Relaxed crystal structures

Cs4FeSbCl12 (P4/mmm), relaxed in r2SCAN+U+rVV10:
{"group": "P4/mmm", "cell": {"a": 7.241, "c": 10.155}, "sites": [["Cs", "4i", 0, 0.5, 0.2286], ["Fe", "1a", 0, 0, 0], ["Sb", "1d", 0.5, 0.5, 0.5], ["Cl", "2g", 0, 0, 0.2388], ["Cl", "2h", 0.5, 0.5, 0.2643], ["Cl", "4j", 0.235, 0.235, 0], ["Cl", "4k", 0.2659, 0.2659, 0.5]]}

Cs2NaFeCl6 (Fm-3m), relaxed in r2SCAN+U+rVV10:
{"group": "Fm-3m", "cell": {"a": 10.261}, "sites": [["Cs", "8c", 0.25, 0.25, 0.25], ["Fe", "4a", 0, 0, 0], ["Na", "4b", 0.5, 0.5, 0.5], ["Cl", "24e", 0.2337, 0, 0]]}

Cs2CuFeCl6 (I4/mmm), relaxed in r2SCAN+U+rVV10:
{"group": "I4/mmm", "cell": {"a": 7.145, "c": 9.693}, "sites": [["Cs", "4d", 0, 0.5, 0.25], ["Cu", "2a", 0, 0, 0], ["Fe", "2b", 0, 0, 0.5], ["Cl", "4e", 0, 0, 0.2391], ["Cl", "8h", 0.2619, 0.2619, 0]]}

Cs2FeAuCl6 (I4/mmm), relaxed in r2SCAN+U+rVV10:
{"group": "I4/mmm", "cell": {"a": 7.421, "c": 9.823}, "sites": [["Cs", "4d", 0, 0.5, 0.25], ["Au", "2a", 0, 0, 0], ["Fe", "2b", 0, 0, 0.5], ["Cl", "4e", 0, 0, 0.2441], ["Cl", "8h", 0.274, 0.274, 0]]}

Rb2AgFeCl6 (I4/m), relaxed in r2SCAN+U+rVV10:
{"group": "I4/m", "cell": {"a": 7.1, "c": 10.128}, "sites": [["Rb", "4d", 0, 0.5, 0.25], ["Fe", "2a", 0, 0, 0], ["Ag", "2b", 0, 0, 0.5], ["Cl", "4e", 0, 0, 0.2366], ["Cl", "8h", 0.2216, 0.2544, 0]]}
